Relaxed structures: P42/mnm MgF2(100) on P21/c LaTaO4(001)

3 cells of MgF2(100) on 1 of LaTaO4(001), with [01-1] along [010]; the film is strained by +4.2% and −2.4% in the plane and −0.3% along its normal. The learned potential PET-MAD placed the film on the substrate, for up to three pairs of terminations. DFT then relaxed up to 6 Å on each side of the interface, with the rest of the substrate held and the rest of the film rigid, and the same atoms of each slab alone.

The interface (48 F, 10 La, 24 Mg, 40 O and 10 Ta atoms), relaxed in r2SCAN+rVV10:
132
Lattice="5.5612 0 0 0 7.6174 0 0 0 50.4" pbc="T T F"
O 4.674 6.213 6.769
La 1.226 5.047 7.147
O 2.657 2.759 7.329
O 0.158 3.07 7.628
O 2.252 7.516 7.706
Ta 1.396 1.602 8.062
Ta 4.119 6.748 8.445
O 5.136 0.768 8.57
O 2.813 5.225 8.835
O 5.516 5.518 9.09
La 4.088 3.267 9.32
O 1.989 1.871 9.8
O 3.739 7.113 10.585
La 1.544 5.932 10.887
O 0.052 3.439 11.174
O 2.677 3.899 11.438
O 0.508 0.638 11.768
Ta 1.48 2.319 11.754
O 3.252 1.579 12.377
Ta 4.26 7.521 12.447
O 5.469 5.933 12.691
O 2.836 6.33 12.93
La 4.29 3.959 13.242
O 0.921 2.684 13.579
O 4.64 0.298 14.373
La 1.271 6.64 14.71
O 2.725 4.269 15.022
O 0.092 4.666 15.261
Ta 1.301 3.078 15.505
O 2.31 1.403 15.575
O 5.09 2.352 16.199
Ta 4.082 0.676 16.269
O 2.873 6.706 16.513
O 5.506 7.103 16.752
La 4.052 4.732 17.064
O 1.86 3.456 17.401
O 3.702 1.071 18.195
La 1.509 7.413 18.532
O 0.056 5.042 18.844
O 2.689 5.439 19.083
Ta 1.479 3.851 19.327
O 0.471 2.175 19.397
Ta 4.26 1.423 20.047
O 3.283 3.108 20.063
O 5.459 7.477 20.327
O 2.812 0.286 20.561
La 4.283 5.48 20.939
O 0.915 4.294 21.162
O 4.649 1.671 22.106
La 1.343 0.565 22.381
O 2.632 5.933 22.628
O 0.054 6.369 22.998
O 2.26 2.98 23.059
Ta 1.252 4.696 23.162
O 4.823 4.082 23.445
Ta 4.031 2.339 23.77
O 2.902 0.694 24.263
La 3.939 6.241 24.761
O 5.51 1.886 24.882
O 1.856 4.913 24.903
F 3.108 2.692 25.7
Mg 1.617 1.213 25.848
F 0.724 7.074 25.793
F 4.947 4.627 26.094
Mg 1.153 5.338 26.716
Mg 4.777 2.805 26.767
F 2.909 5.989 27.25
F 4.717 1.043 27.434
F 1.031 3.44 27.395
F 1.798 1.067 27.818
F 3.745 3.527 28.203
F 0.082 6.04 28.18
Mg 0.164 0.278 28.876
Mg 2.051 2.779 28.928
Mg 3.868 5.395 28.897
F 2.161 4.637 29.734
F 0.379 2.071 29.773
F 4.043 7.171 29.765
F 1.295 7.182 30.321
F 3.129 2.063 30.355
F 4.956 4.629 30.368
Mg 2.951 0.286 31.211
Mg 4.805 2.825 31.211
Mg 1.098 5.364 31.211
F 4.612 1.037 32.089
F 0.904 3.576 32.089
F 2.758 6.115 32.089
F 1.831 1.037 32.617
F 3.685 3.576 32.617
F 5.539 6.115 32.617
Mg 0.17 0.286 33.495
Mg 2.023 2.825 33.495
Mg 3.877 5.364 33.495
F 0.363 2.075 34.374
F 2.217 4.614 34.374
F 4.071 7.153 34.374
F 3.143 2.077 34.904
F 4.996 4.616 34.904
F 1.289 7.155 34.904
Mg 2.951 0.286 35.782
Mg 4.805 2.825 35.782
Mg 1.098 5.364 35.782
F 4.612 1.037 36.659
F 0.904 3.576 36.659
F 2.758 6.115 36.659
F 1.831 1.037 37.188
F 3.685 3.576 37.188
F 5.539 6.115 37.188
Mg 0.17 0.286 38.066
Mg 2.023 2.825 38.066
Mg 3.877 5.364 38.066
F 0.355 2.079 38.942
F 2.208 4.618 38.942
F 4.062 7.157 38.942
F 3.13 2.083 39.501
F 4.984 4.622 39.501
F 1.276 7.161 39.501
Mg 2.95 0.285 40.369
Mg 4.804 2.824 40.369
Mg 1.097 5.363 40.369
F 4.644 1.014 41.226
F 0.936 3.553 41.226
F 2.79 6.092 41.226
F 1.916 0.985 41.871
F 3.77 3.524 41.871
F 0.062 6.063 41.871
Mg 0.115 0.326 42.711
Mg 1.969 2.865 42.711
Mg 3.823 5.404 42.711
F 0.549 1.951 43.649
F 2.403 4.49 43.649
F 4.257 7.029 43.649

The strained slab of P42/mnm MgF2(100) alone (48 F and 24 Mg atoms), relaxed in r2SCAN+rVV10:
72
Lattice="5.5612 0 0 0 7.6174 0 0 0 32" pbc="T T F"
F 3.317 1.961 7.005
F 5.171 4.5 7.005
F 1.464 7.039 7.005
Mg 2.892 0.329 7.928
Mg 4.746 2.868 7.928
Mg 1.038 5.407 7.928
F 4.694 0.987 8.766
F 0.987 3.526 8.766
F 2.84 6.065 8.766
F 1.863 1.016 9.414
F 3.717 3.555 9.414
F 0.01 6.094 9.414
Mg 0.17 0.288 10.264
Mg 2.023 2.827 10.264
Mg 3.877 5.366 10.264
F 0.348 2.085 11.135
F 2.202 4.624 11.135
F 4.056 7.163 11.135
F 3.13 2.084 11.7
F 4.983 4.623 11.7
F 1.276 7.162 11.7
Mg 2.948 0.29 12.573
Mg 4.802 2.829 12.573
Mg 1.094 5.368 12.573
F 4.608 1.04 13.451
F 0.901 3.58 13.451
F 2.755 6.119 13.451
F 1.828 1.041 13.979
F 3.682 3.58 13.979
F 5.535 6.119 13.979
Mg 0.167 0.29 14.857
Mg 2.02 2.829 14.857
Mg 3.874 5.368 14.857
F 0.36 2.079 15.736
F 2.214 4.618 15.736
F 4.067 7.157 15.736
F 3.139 2.081 16.267
F 4.993 4.62 16.267
F 1.286 7.159 16.267
Mg 2.948 0.29 17.144
Mg 4.802 2.829 17.144
Mg 1.094 5.368 17.144
F 4.608 1.04 18.021
F 0.901 3.58 18.021
F 2.755 6.119 18.021
F 1.828 1.041 18.549
F 3.682 3.58 18.549
F 5.535 6.119 18.549
Mg 0.167 0.29 19.428
Mg 2.02 2.829 19.428
Mg 3.874 5.368 19.428
F 0.351 2.083 20.304
F 2.205 4.622 20.304
F 4.059 7.161 20.304
F 3.127 2.087 20.863
F 4.981 4.626 20.863
F 1.273 7.165 20.863
Mg 2.947 0.289 21.731
Mg 4.801 2.828 21.731
Mg 1.093 5.367 21.731
F 4.64 1.018 22.588
F 0.933 3.557 22.588
F 2.787 6.096 22.588
F 1.913 0.989 23.233
F 3.766 3.528 23.233
F 0.059 6.067 23.233
Mg 0.112 0.33 24.073
Mg 1.966 2.869 24.073
Mg 3.82 5.408 24.073
F 0.546 1.955 25.011
F 2.4 4.494 25.011
F 4.253 7.033 25.011
